Crystal record: BaCa3Pd6Cu2 (R3m)

BaCa3Pd6Cu2 was modelled from Ca2Pt3Cu (R-3m; itself a constructed crystal) by replacing 25% of the Ca by Ba in an ordered pattern, then replacing Pt by Pd.

The DFT code relaxed the cell in r2SCAN, with the DFT code's soft PAW datasets, plane waves to 500 eV, Gaussian smearing of 0.1 eV. A copy was also relaxed with the hybrid HSE06, PBEsol and the machine-learned potential MACE-MPA-0.

Computing times, on virtual CPUs of a shared AMD EPYC server
Method | k-points | One run
r2SCAN | 6×6×6 | 2.1 min on 1 CPU
PBEsol | 6×6×6 | 88 s on 1 CPU
r2SCAN+rVV10 | 6×6×6 | 1.7 min on 1 CPU
HSE06 | 6×6×6 | 3.2 min on 12 CPUs
MACE-MPA-0 | n/a | under 1 s on 1 CPU
One run is the wall time to compute the 12-atom cell from scratch, at fixed geometry with those k-points, plus any analysis of its bands, orbitals and charges, which differs between methods.

HSE06 tends to make a metal's bands too wide and its moments too large, so a GGA is often nearer to measurement. The density of states is a broadened average over interpolated bands, and can be 20% or more from the value at the Fermi level itself.

Trigonal, R3m (No. 160, hexagonal axes), with a = 5.582 Å, c = 25.293 Å
Ba 3a (0, 0, 0.1869)
Ca 3a (0, 0, 0.6863), 3a (0, 0, 0.3156), 3a (0, 0, 0.8121)
Cu 3a (0, 0, 0.0002), 3a (0, 0, 0.4993)
Pd 9b (0.1683, 0.3366, 0.0811), 9b (0.0011, 0.5006, 0.2521)

At 0 K, MACE-MPA-0 finds no imaginary vibration in a supercell of 48 atoms.

Method | Formation energy (eV/atom) | Volume per atom (Å³) | Bulk modulus (GPa) | Density of states within 0.4 eV of E_F (states/eV per atom)
r2SCAN | −0.575 | 18.96 | n/a | 0.37
HSE06 | −0.656 | 19.37 | n/a | 0.31
PBEsol | −0.553 | 18.41 | n/a | 0.41
MACE-MPA-0 | −0.569 | 19.65 | 72 | n/a

It has no band gap in r2SCAN. It has none in HSE06 either.